Relaxed point defects in Ba3In4O9 (R32)

Each is one defect in a periodic cell, named by the atoms that it adds and removes. Nearby atoms may have rearranged, and its site needn't be the most stable one. Unless it was free, the lattice is the bulk crystal's, which may come from another functional.

Cr in place of one In atom (Ba12CrIn15O36, charge +3), loosely relaxed in r2SCAN:
64
Lattice="-5.9101 -3.4122 8.1587 0 6.8244 8.1587 -5.9101 3.4122 -8.1587" pbc="T T T"
In -5.992 3.437 -4.121
O -7.307 4.304 -2.621
O -5.934 2.001 -2.28
O -4.652 4.126 -2.264
Ba -2.965 1.662 -2.163
Ba -8.816 1.776 -2.147
Ba -5.905 6.785 -2.147
Cr -5.738 3.345 -1.053
O -7.167 2.687 -0.178
O -5.949 4.89 -0.199
O -4.541 2.662 -0.054
O -3.15 0.011 -0.004
O -9.002 0.065 0.004
O -1.459 2.412 -0.03
O -10.236 2.72 0.018
O -4.36 7.54 0.048
O -7.294 7.725 -0.008
Ba -5.929 -0.031 0.103
In -2.868 1.621 1.306
In -8.938 1.716 1.29
In -5.883 6.882 1.296
Ba -5.95 3.406 2.204
O -7.454 0.873 2.568
O -2.728 3.313 2.643
O -4.58 5.747 2.607
O -7.356 6.064 2.622
O -4.487 1.082 2.654
O -8.701 3.377 2.656
O -1.695 0.591 2.788
O -10.351 1.071 3.007
O -5.656 8.408 3.01
In -5.888 -0.003 3.88
In -8.888 5.127 3.887
In -2.947 5.111 3.875
In -5.925 6.714 4.247
In -2.963 1.718 4.268
In -8.772 1.751 4.251
O -7.451 0.575 5.37
O -2.967 3.532 5.428
O -4.405 5.992 5.445
O -7.555 6.089 5.415
O -5.704 -1.675 5.483
O -4.569 0.927 5.458
O -8.749 3.44 5.478
O -10.383 5.757 5.483
O -1.574 6.033 5.483
Ba -5.889 3.42 6.036
In -5.929 -0.015 6.898
In -8.87 5.128 6.916
In -2.961 5.129 6.904
Ba -2.928 1.72 8.048
O -6.105 1.706 8.123
O -4.369 4.143 8.133
O -7.315 4.423 8.146
Ba -8.825 1.743 8.264
In -5.913 3.416 9.388
Ba -5.901 0.062 10.284
Ba -2.994 5.046 10.288
Ba -8.812 5.149 10.314
O -7.394 2.694 10.836
O -5.849 5.083 10.824
O -4.545 2.54 10.853
In -5.905 3.412 12.396
Ba -5.909 3.408 16.037

Cr in place of one In atom (Ba12CrIn15O36, charge +1, atomic moments summing to 1.8 μB), loosely relaxed in r2SCAN:
64
Lattice="-5.9101 -3.4122 8.1587 0 6.8244 8.1587 -5.9101 3.4122 -8.1587" pbc="T T T"
In -5.927 3.42 -4.134
O -5.936 1.857 -2.477
O -7.281 4.247 -2.502
O -4.561 4.16 -2.456
Ba -5.887 6.767 -2.151
Ba -3.049 1.717 -2.129
Ba -8.823 1.77 -2.149
Cr -5.925 3.432 -1.186
O -7.239 2.601 -0.135
O -4.513 2.633 -0.068
O -5.933 4.979 -0.127
Ba -8.817 5.113 -0.058
Ba -2.997 5.069 -0.057
O -9.02 0.066 -0.035
Ba -5.902 0.063 -0.04
O -1.437 2.405 -0.021
O -10.249 2.735 0.035
O -7.263 7.756 -0.032
In -8.877 1.731 1.259
In -2.972 1.689 1.254
In -5.874 6.827 1.262
Ba -5.884 3.398 2.115
O -7.5 0.757 2.602
O -2.8 3.352 2.629
O -7.398 6.127 2.618
O -4.47 1.06 2.699
O -8.623 3.342 2.687
O -4.602 5.814 2.693
O -1.661 0.711 2.835
O -10.365 1.086 2.872
O -5.686 8.447 2.856
In -5.895 -0.011 3.878
In -8.867 5.108 3.868
In -2.956 5.133 3.875
In -8.849 1.693 4.27
In -2.947 1.715 4.274
In -5.921 6.832 4.277
O -7.386 0.662 5.398
O -2.865 3.514 5.411
O -7.535 6.03 5.4
O -5.728 -1.664 5.488
O -4.503 0.902 5.484
O -8.789 3.423 5.492
O -10.375 5.787 5.47
O -4.438 5.929 5.495
O -1.591 6.062 5.474
Ba -5.903 3.423 6.012
In -5.912 -0.01 6.899
In -8.865 5.125 6.899
In -2.944 5.117 6.898
O -6.14 1.711 8.112
O -4.327 4.085 8.125
O -7.268 4.472 8.125
O -10.24 4.119 8.191
O -3.096 6.8 8.193
In -5.91 3.412 9.375
Ba -5.948 0.025 10.271
Ba -8.822 5.137 10.275
Ba -2.956 5.081 10.274
O -4.574 2.438 10.833
O -7.407 2.742 10.845
O -5.734 5.045 10.849
In -5.903 3.408 12.393
Ba -5.919 3.412 16.091

Cr in place of one In atom (Ba12CrIn15O36, charge -1, atomic moments summing to 2 μB), loosely relaxed in r2SCAN:
64
Lattice="-5.9101 -3.4122 8.1587 0 6.8244 8.1587 -5.9101 3.4122 -8.1587" pbc="T T T"
In -5.907 3.414 -4.155
O -5.93 1.808 -2.53
O -7.284 4.235 -2.526
O -4.515 4.196 -2.538
Ba -3.055 1.721 -2.131
Ba -8.795 1.791 -2.131
Ba -5.874 6.725 -2.131
Cr -5.909 3.415 -1.223
Ba -5.92 0.101 -0.08
O -7.288 2.553 -0.058
O -4.474 2.636 -0.062
O -5.957 5.042 -0.063
Ba -8.77 5.09 -0.068
Ba -3.033 5.059 -0.087
O -9.059 0.058 -0.039
O -1.428 2.375 -0.026
O -7.244 7.808 -0.034
In -8.862 1.741 1.25
In -2.981 1.687 1.252
In -5.874 6.81 1.252
Ba -5.905 3.409 2.08
O -7.534 0.713 2.622
O -2.757 3.351 2.626
O -7.426 6.171 2.629
O -4.488 1.093 2.713
O -8.619 3.345 2.715
O -4.613 5.794 2.715
O -1.679 0.666 2.814
O -10.393 1.116 2.809
O -5.647 8.45 2.81
In -5.896 -0.008 3.882
In -8.875 5.112 3.881
In -2.954 5.13 3.879
In -8.865 1.687 4.269
In -2.933 1.713 4.271
In -5.925 6.839 4.271
O -7.375 0.668 5.416
O -2.818 3.513 5.418
O -7.548 6.041 5.414
O -5.699 -1.663 5.497
O -4.484 0.922 5.513
O -8.756 3.411 5.53
O -10.404 5.752 5.479
O -4.474 5.894 5.526
O -1.623 6.114 5.481
Ba -5.909 3.414 6.016
In -5.911 -0.007 6.904
In -8.866 5.124 6.903
In -2.947 5.116 6.901
O -6.186 1.713 8.118
O -4.3 4.036 8.125
O -7.241 4.511 8.128
O -4.35 -0.653 8.202
O -10.213 4.113 8.204
O -3.141 6.794 8.197
In -5.908 3.413 9.373
Ba -5.943 0.027 10.268
Ba -8.823 5.141 10.269
Ba -2.957 5.076 10.268
O -4.587 2.419 10.83
O -7.42 2.764 10.841
O -5.706 5.048 10.845
In -5.906 3.412 12.398
Ba -5.909 3.415 16.113

Cr in place of one In atom (Ba12CrIn15O36, atomic moments summing to 2.7 μB), loosely relaxed in r2SCAN:
64
Lattice="-5.9101 -3.4122 8.1587 0 6.8244 8.1587 -5.9101 3.4122 -8.1587" pbc="T T T"
In -5.906 3.413 -4.154
O -4.516 4.199 -2.553
O -5.934 1.813 -2.548
O -7.293 4.245 -2.538
Ba -3.053 1.718 -2.13
Ba -8.794 1.786 -2.131
Ba -5.881 6.735 -2.128
Cr -5.91 3.416 -1.22
Ba -5.913 0.096 -0.055
O -7.296 2.562 -0.056
O -4.473 2.631 -0.063
O -5.955 5.043 -0.058
Ba -8.776 5.092 -0.058
Ba -3.031 5.061 -0.09
O -9.044 0.056 -0.039
O -1.429 2.391 -0.025
O -7.259 7.789 -0.029
In -8.86 1.741 1.245
In -2.974 1.693 1.249
In -5.878 6.806 1.252
Ba -5.907 3.405 2.085
O -7.509 0.744 2.623
O -2.775 3.35 2.641
O -7.421 6.154 2.641
O -4.464 1.06 2.704
O -8.652 3.343 2.718
O -4.612 5.808 2.722
O -1.654 0.702 2.812
O -10.368 1.078 2.803
O -5.677 8.447 2.807
In -5.892 -0.007 3.882
In -8.872 5.109 3.884
In -2.958 5.131 3.882
In -8.867 1.683 4.268
In -2.933 1.712 4.271
In -5.924 6.843 4.274
O -7.378 0.659 5.404
O -2.861 3.516 5.416
O -7.533 6.019 5.412
O -5.713 -1.664 5.489
O -4.505 0.916 5.485
O -8.763 3.416 5.516
O -10.38 5.771 5.47
O -4.446 5.917 5.51
O -1.599 6.074 5.477
Ba -5.901 3.424 6.016
In -5.913 -0.005 6.902
In -8.861 5.122 6.906
In -2.946 5.116 6.906
O -6.173 1.715 8.118
O -4.315 4.061 8.134
O -7.251 4.499 8.136
O -4.355 -0.664 8.195
O -10.224 4.125 8.199
O -3.112 6.796 8.196
In -5.913 3.412 9.378
Ba -5.94 0.016 10.269
Ba -2.95 5.087 10.273
Ba -8.837 5.15 10.272
O -4.588 2.429 10.841
O -7.419 2.761 10.853
O -5.72 5.046 10.855
In -5.905 3.408 12.399
Ba -5.91 3.41 16.117

Cr in place of one In atom (Ba12CrIn15O36, charge +2, atomic moments summing to 0.9 μB), loosely relaxed in r2SCAN:
64
Lattice="-5.9101 -3.4122 8.1587 0 6.8244 8.1587 -5.9101 3.4122 -8.1587" pbc="T T T"
In -5.975 3.365 -4.116
O -5.881 1.829 -2.521
O -7.279 4.253 -2.515
O -4.686 4.134 -2.293
Ba -8.816 1.75 -2.177
Ba -3.05 1.684 -2.134
Ba -5.898 6.768 -2.142
Cr -5.838 3.468 -1.104
O -7.171 2.645 -0.272
O -4.543 2.698 -0.063
O -5.951 4.962 -0.067
Ba -5.911 0.021 -0.019
O -3.118 0.002 0.021
O -9.003 0.059 -0.023
O -1.445 2.404 -0.016
O -10.24 2.705 0.021
O -4.353 7.524 0.021
O -7.284 7.738 -0.021
Ba -2.951 5.116 0.104
In -8.924 1.705 1.272
In -2.931 1.664 1.288
In -5.882 6.843 1.287
Ba -5.903 3.416 2.179
O -7.457 0.851 2.56
O -2.751 3.329 2.645
O -8.674 3.372 2.629
O -4.476 1.08 2.684
O -4.566 5.791 2.66
O -7.379 6.119 2.655
O -1.684 0.647 2.83
O -5.674 8.432 2.824
O -10.35 1.051 2.989
In -5.887 -0.012 3.873
In -8.87 5.118 3.877
In -2.95 5.117 3.893
In -8.773 1.733 4.234
In -2.938 1.701 4.297
In -5.909 6.835 4.295
O -7.441 0.567 5.366
O -2.892 3.507 5.429
O -7.527 6 5.423
O -5.696 -1.676 5.496
O -4.552 0.918 5.468
O -8.778 3.408 5.47
O -10.367 5.768 5.478
O -4.423 5.907 5.476
O -1.578 6.045 5.488
Ba -5.889 3.43 6.031
In -5.922 -0.024 6.898
In -8.873 5.104 6.907
In -2.95 5.121 6.907
O -6.101 1.692 8.122
Ba -2.935 1.707 8.096
O -4.352 4.124 8.136
O -7.306 4.424 8.141
In -5.911 3.411 9.383
Ba -5.919 0.041 10.289
Ba -8.827 5.135 10.288
Ba -2.965 5.062 10.275
O -4.553 2.505 10.847
O -7.391 2.695 10.841
O -5.813 5.061 10.841
In -5.904 3.407 12.405
Ba -5.921 3.394 16.083

N in place of one O atom (Ba12In16NO35, charge -1), loosely relaxed in r2SCAN:
64
Lattice="-5.9101 -3.4122 8.1587 0 6.8244 8.1587 -5.9101 3.4122 -8.1587" pbc="T T T"
Ba -5.917 3.406 -7.99
In -5.895 3.41 -4.27
O -5.627 1.742 -2.717
O -7.43 3.971 -2.749
O -4.577 4.375 -2.707
Ba -8.898 1.65 -2.117
Ba -2.901 1.737 -2.14
Ba -5.883 6.837 -2.121
In -5.911 3.392 -1.27
O -7.276 2.356 -0.013
O -1.403 2.435 0.004
O -10.241 2.703 -0.013
O -4.332 2.745 -0.015
Ba -8.883 5.119 0.047
O -6.124 5.113 -0.037
O -4.415 7.543 -0.041
O -9.086 -0.029 0.069
Ba -2.964 5.146 0.101
In -2.988 1.695 1.23
In -8.851 1.694 1.258
In -5.949 6.824 1.283
Ba -5.893 3.456 2.115
O -1.591 0.798 2.644
O -4.388 5.966 2.57
O -5.681 8.598 2.577
O -7.576 0.675 2.732
O -4.446 0.962 2.692
O -10.401 1.104 2.692
O -8.65 3.324 2.664
O -2.904 3.331 2.675
N -7.346 6.184 2.811
In -5.926 -0.002 3.897
In -8.822 5.145 3.879
In -2.943 5.099 3.882
In -2.953 1.681 4.246
In -8.881 1.73 4.251
In -5.931 6.797 4.282
O -5.847 -1.608 5.442
O -8.807 3.535 5.424
O -4.456 5.692 5.397
O -10.278 5.946 5.43
O -1.624 6.087 5.43
O -7.385 0.813 5.492
O -4.552 0.933 5.457
O -2.689 3.44 5.45
O -7.39 6.078 5.774
Ba -5.98 3.403 6.035
In -5.904 0.003 6.908
In -8.892 5.123 6.933
In -2.949 5.108 6.882
O -4.369 4.128 8.13
O -1.403 4.441 8.148
Ba -5.942 6.771 8.07
O -3.166 6.839 8.105
O -6.048 1.691 8.152
O -7.377 4.305 8.201
In -5.9 3.389 9.403
Ba -5.934 0.004 10.291
Ba -8.876 5.053 10.308
Ba -2.973 5.122 10.273
O -4.564 2.414 10.807
O -7.335 2.595 10.838
O -5.769 5.018 10.852
In -5.905 3.405 12.403

N in place of one O atom (Ba12In16NO35, charge +1), loosely relaxed in r2SCAN:
64
Lattice="-5.9101 -3.4122 8.1587 0 6.8244 8.1587 -5.9101 3.4122 -8.1587" pbc="T T T"
Ba -5.937 3.41 -8.064
In -5.858 3.472 -4.286
O -5.478 1.925 -2.805
O -7.411 4.067 -2.722
O -4.594 4.579 -2.663
Ba -8.922 1.687 -2.178
Ba -6.002 6.832 -2.151
Ba -2.852 1.643 -2.135
In -5.889 3.43 -1.27
O -7.275 2.317 -0.111
O -4.327 2.697 -0.03
O -6.234 5.055 0.084
O -7.365 7.702 0.117
In -8.846 1.709 1.176
In -2.931 1.707 1.228
In -5.802 6.799 1.171
Ba -5.876 3.263 2.096
O -7.436 0.838 2.644
O -1.5 0.807 2.637
O -8.687 3.394 2.562
O -5.696 8.461 2.551
O -4.356 0.871 2.654
O -10.26 0.991 2.705
O -2.844 3.313 2.725
O -4.768 5.717 2.716
In -9.047 5.012 3.84
In -5.91 -0.032 3.88
In -2.976 5.077 3.899
In -8.832 1.722 4.223
In -2.949 1.669 4.229
In -5.677 6.99 4.227
N -7.752 6.628 4.272
O -7.434 0.668 5.438
O -4.57 0.88 5.415
O -8.562 3.527 5.383
O -10.418 5.693 5.437
O -5.844 -1.696 5.46
O -2.944 3.414 5.51
O -4.345 5.924 5.461
O -1.539 5.868 5.451
O -7.422 6.263 5.749
Ba -5.864 3.46 5.985
In -5.915 -0.014 6.872
In -8.901 5.113 6.893
In -2.93 5.088 6.932
Ba -3.04 1.687 7.948
Ba -8.819 1.653 7.968
O -6.098 1.733 8.077
O -10.201 3.981 8.074
O -7.288 4.47 8.111
Ba -5.846 6.817 8.128
O -3.007 6.816 8.145
O -7.306 -0.952 8.157
O -4.385 -0.703 8.161
O -4.378 4.178 8.163
O -9.152 6.789 8.171
In -5.952 3.413 9.36
Ba -5.933 -0.006 10.243
Ba -2.996 5.14 10.342
Ba -8.802 5.188 10.258
O -4.643 2.425 10.771
O -7.503 2.758 10.836
O -5.81 5.026 10.841
In -5.947 3.376 12.393

N in place of one O atom (Ba12In16NO35, charge +3, atomic moments summing to 1.5 μB), loosely relaxed in r2SCAN:
64
Lattice="-5.9101 -3.4122 8.1587 0 6.8244 8.1587 -5.9101 3.4122 -8.1587" pbc="T T T"
In -5.981 3.362 -4.249
O -7.483 4.029 -2.712
O -4.678 4.393 -2.741
O -5.726 1.756 -2.583
Ba -8.858 1.708 -2.175
Ba -3.008 1.749 -2.092
Ba -5.926 6.832 -2.128
In -5.945 3.461 -1.229
O -8.947 0.071 -0.109
Ba -2.994 5.127 -0.051
Ba -5.923 0.105 0.036
O -3.173 0.056 -0.017
O -1.453 2.489 -0.007
O -4.402 2.745 0.023
O -5.977 5.201 0.011
O -7.355 2.559 0.066
In -8.892 1.713 1.247
In -2.979 1.768 1.226
In -5.889 6.929 1.22
Ba -5.848 3.375 2.138
N -7.625 5.671 2.32
O -8.822 6.108 2.275
O -10.252 0.571 2.647
O -7.42 0.901 2.666
O -4.398 0.913 2.681
O -1.507 0.971 2.665
O -3.059 3.402 2.691
O -4.501 6.152 2.76
O -9.2 3.21 2.878
O -6.36 8.278 2.875
In -5.892 0.008 3.926
In -2.958 5.116 3.923
In -2.969 1.742 4.231
In -8.913 4.759 4.158
In -8.912 1.54 4.277
In -5.821 6.849 4.397
O -10.444 5.688 5.216
O -7.564 5.955 5.253
O -7.437 0.585 5.438
O -1.804 6.219 5.445
O -5.664 -1.626 5.542
O -4.598 1.015 5.465
O -2.7 3.482 5.476
O -4.537 5.64 5.511
O -8.703 3.326 5.718
Ba -5.92 3.393 6.045
In -5.926 0.012 6.932
In -2.984 5.13 6.948
In -8.839 5.135 6.974
Ba -2.981 1.668 7.783
O -1.368 4.506 8.15
Ba -5.911 -3.324 8.2
O -4.387 -0.734 8.186
O -6.049 1.72 8.187
O -4.336 4.088 8.223
O -10.275 4.325 8.237
O -7.296 4.505 8.225
In -5.948 3.445 9.369
Ba -5.998 -0.076 10.292
Ba -8.824 5.179 10.327
Ba -3.01 5.377 10.274
O -7.006 2.398 10.949
O -5.749 4.927 10.945
In -6.046 3.493 12.558

N in place of one O atom (Ba12In16NO35, atomic moments summing to 0.7 μB), relaxed in r2SCAN:
64
Lattice="-5.9101 -3.4122 8.1587 0 6.8244 8.1587 -5.9101 3.4122 -8.1587" pbc="T T T"
Ba -5.905 3.43 -8.066
In -5.901 3.413 -4.259
O -5.659 1.723 -2.694
O -7.42 3.997 -2.728
O -4.552 4.333 -2.701
Ba -8.901 1.674 -2.119
Ba -2.906 1.746 -2.134
Ba -5.873 6.83 -2.133
In -5.904 3.39 -1.265
O -9.055 -0.009 0.043
O -7.277 2.372 -0.009
O -10.239 2.713 0.005
O -4.342 2.713 -0.009
O -6.087 5.111 -0.022
O -4.357 7.545 0.004
In -2.966 1.709 1.229
In -5.913 6.841 1.226
In -8.838 1.705 1.264
Ba -5.855 3.385 2.109
O -7.552 0.671 2.727
O -1.566 0.849 2.659
O -4.415 0.921 2.679
O -10.376 1.072 2.696
O -8.575 3.335 2.716
O -2.951 3.346 2.677
O -4.499 5.965 2.66
N -7.39 6.114 2.708
O -5.859 8.518 2.656
In -5.912 -0.008 3.903
In -8.894 5.114 3.937
In -2.956 5.106 3.888
In -2.942 1.693 4.244
In -8.862 1.711 4.258
In -5.894 6.803 4.268
O -4.489 5.681 5.444
O -1.659 6.109 5.418
O -5.852 -1.607 5.461
O -7.369 0.825 5.503
O -4.53 0.925 5.461
O -2.685 3.445 5.454
O -8.863 3.502 5.473
O -10.345 5.924 5.496
O -7.488 6.054 5.565
Ba -5.957 3.389 6.029
In -5.9 0.013 6.913
In -8.88 5.136 6.935
In -2.941 5.106 6.886
Ba -5.926 6.8 8.046
Ba -2.954 1.715 8.117
O -1.367 4.461 8.13
O -3.146 6.83 8.131
O -7.314 -0.963 8.159
Ba -8.848 1.715 8.183
O -6.042 1.705 8.155
O -4.33 4.111 8.159
O -7.314 4.377 8.165
In -5.89 3.394 9.409
Ba -5.944 0.001 10.286
Ba -8.848 5.081 10.298
Ba -2.976 5.177 10.252
O -7.395 2.651 10.811
O -4.599 2.393 10.876
O -5.745 5.013 10.866
In -5.926 3.41 12.413

N in place of one O atom (Ba12In16NO35, charge +2, atomic moments summing to 0.7 μB), loosely relaxed in r2SCAN:
64
Lattice="-5.9101 -3.4122 8.1587 0 6.8244 8.1587 -5.9101 3.4122 -8.1587" pbc="T T T"
In -5.979 3.377 -4.255
O -4.678 4.4 -2.76
O -7.498 3.997 -2.727
O -5.696 1.741 -2.581
Ba -8.869 1.7 -2.158
Ba -2.997 1.742 -2.103
Ba -5.917 6.839 -2.145
In -5.948 3.437 -1.247
O -9.016 0.055 -0.081
Ba -3.017 5.133 -0.068
O -5.964 5.17 -0.057
O -3.187 0.046 -0.019
Ba -5.95 0.07 -0.034
O -1.446 2.472 -0.009
O -4.391 2.733 0.007
Ba -0.024 0.061 0.089
O -7.35 2.521 0.06
O -4.422 7.703 0.061
In -2.987 1.757 1.226
In -5.954 6.863 1.23
In -8.902 1.713 1.252
Ba -5.863 3.354 2.128
O -8.733 6.13 2.312
N -7.419 5.698 2.481
O -10.273 0.603 2.628
O -7.426 0.9 2.677
O -4.398 0.899 2.691
O -1.516 0.986 2.662
O -3.081 3.399 2.687
O -4.426 6.202 2.765
O -9.205 3.211 2.867
O -6.295 8.347 2.857
In -5.905 0.001 3.923
In -2.953 5.118 3.916
In -8.79 4.834 4.08
In -2.98 1.735 4.24
In -8.909 1.577 4.274
In -5.847 6.843 4.365
O -10.403 5.677 5.201
O -7.454 0.583 5.448
O -7.558 6.04 5.39
O -1.795 6.22 5.449
O -5.661 -1.619 5.534
O -4.624 1.04 5.465
O -2.688 3.481 5.467
O -4.546 5.636 5.499
O -8.673 3.358 5.668
Ba -5.941 3.4 6.047
In -5.925 0.019 6.935
In -2.996 5.127 6.937
In -8.891 5.135 6.953
Ba -2.956 1.706 7.881
O -1.393 4.491 8.132
O -4.374 -0.704 8.178
O -6.074 1.722 8.192
O -4.386 4.112 8.203
O -7.361 4.473 8.238
In -5.977 3.446 9.375
Ba -5.981 -0.08 10.295
Ba -8.892 5.172 10.317
Ba -3.007 5.332 10.273
O -5.763 4.918 10.948
O -6.974 2.368 10.97
In -6.018 3.476 12.568

One interstitial Cl atom (Ba12ClIn16O36, charge -1), loosely relaxed in r2SCAN:
65
Lattice="-5.9101 -3.4122 8.1587 0 6.8244 8.1587 -5.9101 3.4122 -8.1587" pbc="T T T"
In -5.794 3.399 -4.36
O -7.474 3.72 -2.918
O -5.502 1.723 -2.838
O -4.767 4.562 -2.787
Ba -9.09 1.708 -2.184
Ba -2.896 1.747 -2.189
Ba -5.826 6.91 -2.21
In -5.986 3.41 -1.366
O -7.502 2.468 -0.179
O -6.22 5.125 -0.162
Ba -0.133 0.068 -0.05
O -4.483 2.584 -0.064
O -4.34 7.446 -0.078
O -1.494 2.467 0.069
Ba -2.997 5.04 0.057
In -5.969 6.774 1.112
In -8.986 1.673 1.17
In -3.003 1.663 1.235
Cl -7.009 0.244 1.865
Ba -5.97 3.429 2.033
O -1.223 1.09 2.564
O -8.956 3.235 2.637
O -3.108 3.331 2.647
O -7.376 5.936 2.581
O -4.542 5.984 2.599
O -5.985 8.443 2.563
O -3.971 0.612 2.836
O -9.809 0.528 2.861
In -8.9 5.105 3.832
In -2.988 5.085 3.84
In -5.655 0.054 3.991
O -6.614 1.948 3.985
In -5.934 6.81 4.104
In -2.826 1.67 4.277
In -8.745 1.747 4.382
O -4.501 5.634 5.35
O -2.597 3.438 5.386
O -8.799 3.63 5.411
O -10.383 5.93 5.439
O -1.663 6.083 5.4
O -7.551 6.196 5.373
O -6.003 -1.536 5.482
O -4.439 0.89 5.668
O -7.866 0.712 6.012
Ba -5.971 3.347 6.001
In -2.933 5.056 6.841
In -8.88 5.174 6.887
In -6.054 0.075 6.962
Ba -5.785 6.833 7.485
O -4.293 4.1 8.126
O -7.294 4.478 8.117
O -1.351 4.469 8.068
O -9.319 6.828 8.069
O -3.099 6.805 8.07
O -4.567 -0.786 8.223
Ba -3.071 1.626 8.193
O -6.08 1.759 8.227
In -5.891 3.518 9.394
Ba -9.037 4.915 10.205
Ba -2.891 5.082 10.236
Ba -5.982 0.082 10.31
O -4.554 2.392 10.768
O -7.406 2.688 10.806
O -5.483 4.947 11.025
In -5.943 3.412 12.398

One interstitial Cl atom (Ba12ClIn16O36, charge +1), loosely relaxed in r2SCAN:
65
Lattice="-5.9101 -3.4122 8.1587 0 6.8244 8.1587 -5.9101 3.4122 -8.1587" pbc="T T T"
In -5.924 3.393 -4.365
O -5.522 1.773 -2.843
O -7.523 3.834 -2.843
O -4.815 4.568 -2.829
Ba -8.968 1.65 -2.214
Ba -2.849 1.731 -2.197
Ba -5.904 6.945 -2.18
In -5.946 3.416 -1.362
O -7.357 2.401 -0.182
O -4.376 2.687 -0.104
O -6.123 5.093 -0.087
O -1.398 2.396 0.004
Ba -3.004 5.12 0.126
In -8.924 1.737 1.087
In -5.949 6.801 1.132
In -2.978 1.707 1.18
Cl -6.992 0.437 2.045
Ba -5.866 3.446 2.022
O -10.174 0.835 2.629
O -1.437 0.977 2.588
O -8.576 3.237 2.631
O -2.941 3.444 2.563
O -7.393 6.033 2.583
O -4.536 5.99 2.588
O -5.945 8.47 2.561
O -4.2 0.897 2.769
In -8.856 5.142 3.825
In -2.959 5.136 3.842
In -5.541 -0.204 3.983
In -5.901 6.827 4.117
In -2.876 1.72 4.222
In -9.149 1.9 4.199
O -7.579 0.527 4.575
O -2.709 3.443 5.386
O -8.73 3.58 5.379
O -4.465 5.713 5.353
O -10.303 5.887 5.427
O -1.585 6.004 5.434
O -7.479 6.128 5.389
O -4.628 0.991 5.504
O -5.873 -1.643 5.567
O -7.671 0.873 6.025
Ba -5.979 3.348 6.014
In -2.967 5.074 6.837
In -8.854 5.154 6.881
In -5.915 0.032 6.994
Ba -5.799 6.836 7.566
O -9.209 6.86 8.046
O -10.266 4.106 8.081
O -4.342 4.087 8.094
O -1.401 4.4 8.066
O -7.273 4.501 8.134
O -3.102 6.819 8.06
Ba -0.054 6.842 8.073
O -4.374 -0.593 8.189
O -6.177 1.742 8.212
Ba -2.974 1.715 8.158
In -5.884 3.462 9.397
Ba -9.055 5.048 10.217
Ba -2.827 5.192 10.195
Ba -6.007 -0.029 10.286
O -4.63 2.211 10.794
O -7.439 2.877 10.845
O -5.321 4.864 11.022
In -5.895 3.336 12.411

One interstitial Cl atom (Ba12ClIn16O36, atomic moments summing to 0.9 μB), loosely relaxed in r2SCAN:
65
Lattice="-5.9101 -3.4122 8.1587 0 6.8244 8.1587 -5.9101 3.4122 -8.1587" pbc="T T T"
O -7.237 1.822 -4.123
In -5.95 3.649 -4.126
O -5.521 1.807 -2.73
O -4.511 4.407 -2.58
O -7.402 4.252 -2.506
Ba -2.937 1.716 -2.199
Ba -5.868 6.729 -2.21
Ba -8.822 1.718 -2.148
In -5.874 3.361 -1.203
O -7.302 7.514 -0.158
O -7.292 2.33 -0.036
O -4.364 2.443 -0.041
Ba -8.765 5.095 0.008
O -5.91 4.94 0.133
In -5.785 6.711 1.148
In -8.885 1.679 1.203
In -2.842 1.718 1.252
Cl -5.72 9.093 1.868
Ba -5.94 3.288 2.152
O -8.85 3.422 2.545
O -7.31 0.946 2.609
O -3.314 3.478 2.565
O -4.134 0.669 2.666
O -7.117 5.92 2.68
O -4.356 6.531 2.821
O -10.151 0.965 2.853
O -1.35 1.446 2.878
In -5.823 -0.007 3.823
In -8.789 5.125 3.838
In -2.958 5.204 3.797
In -8.772 1.716 4.253
In -2.941 1.793 4.257
In -5.94 6.824 4.304
O -5.557 -1.613 5.347
O -8.518 3.48 5.35
O -2.65 3.611 5.295
O -1.622 6.241 5.34
O -7.408 0.538 5.374
O -4.634 1.136 5.354
O -10.401 5.68 5.355
O -4.471 5.785 5.493
O -7.552 6.066 5.468
Ba -5.854 3.51 5.966
In -5.858 0.066 6.823
In -2.869 5.111 6.84
In -8.852 5.071 6.871
O -6.026 1.752 8.042
O -10.145 3.883 7.996
O -7.288 -0.895 8.093
O -4.35 -0.691 8.1
Ba -8.82 1.587 8.08
O -4.314 4.168 8.072
O -7.242 4.461 8.104
O -9.1 6.783 8.124
Ba -5.782 6.811 8.145
O -2.814 6.801 8.131
In -5.86 3.412 9.298
Ba -5.774 0.079 10.222
Ba -2.942 5.067 10.215
Ba -8.666 5.175 10.224
O -4.335 2.7 10.747
O -7.197 2.446 10.753
O -5.959 5.039 10.765
In -5.848 3.403 12.269
Ba -5.908 3.574 15.664

Cs in place of one Ba atom (Ba11CsIn16O36, charge -1), loosely relaxed in r2SCAN:
64
Lattice="-5.9101 -3.4122 8.1587 0 6.8244 8.1587 -5.9101 3.4122 -8.1587" pbc="T T T"
Ba -5.91 3.405 -8.129
In -5.915 3.408 -4.257
O -5.604 1.778 -2.722
O -7.481 3.957 -2.725
O -4.658 4.486 -2.73
Ba -8.864 1.686 -2.157
Ba -2.946 1.71 -2.15
Ba -5.924 6.834 -2.15
In -5.912 3.408 -1.217
O -7.342 2.369 -0.08
O -4.293 2.705 -0.074
O -6.106 5.165 -0.076
Ba -5.928 0.024 0.078
Ba -8.84 5.107 0.07
Ba -2.978 5.094 0.087
In -8.863 1.724 1.239
In -2.976 1.696 1.238
In -5.9 6.809 1.241
Cs -5.914 3.409 2.397
O -4.257 0.65 2.704
O -10.248 0.763 2.662
O -7.468 0.896 2.69
O -1.451 0.982 2.661
O -2.953 3.323 2.684
O -9.141 3.362 2.697
O -7.314 6.021 2.698
O -4.336 6.227 2.691
O -6.046 8.485 2.667
In -5.926 -0.008 3.891
In -8.866 5.13 3.891
In -2.944 5.106 3.89
In -8.888 1.704 4.244
In -2.949 1.687 4.245
In -5.9 6.837 4.246
O -7.478 0.58 5.448
O -4.659 1.079 5.424
O -8.562 3.486 5.423
O -2.679 3.469 5.449
O -4.521 5.656 5.415
O -5.612 -1.631 5.453
O -10.425 5.679 5.457
O -7.571 6.163 5.454
O -1.69 6.183 5.459
Ba -5.918 3.408 6.054
In -5.915 0.01 6.9
In -8.856 5.105 6.901
In -2.972 5.108 6.9
O -7.293 -1.027 8.136
O -4.347 -0.7 8.135
O -10.26 4.117 8.137
O -1.391 4.429 8.146
O -9.054 6.818 8.143
O -3.156 6.816 8.139
O -6.089 1.69 8.182
O -4.35 4.118 8.171
O -7.319 4.406 8.184
In -5.911 3.406 9.432
Ba -5.95 -0.06 10.293
Ba -2.896 5.11 10.293
Ba -8.894 5.173 10.299
O -7.169 2.359 10.897
O -4.365 2.85 10.89
O -6.197 5.031 10.886
In -5.911 3.412 12.429
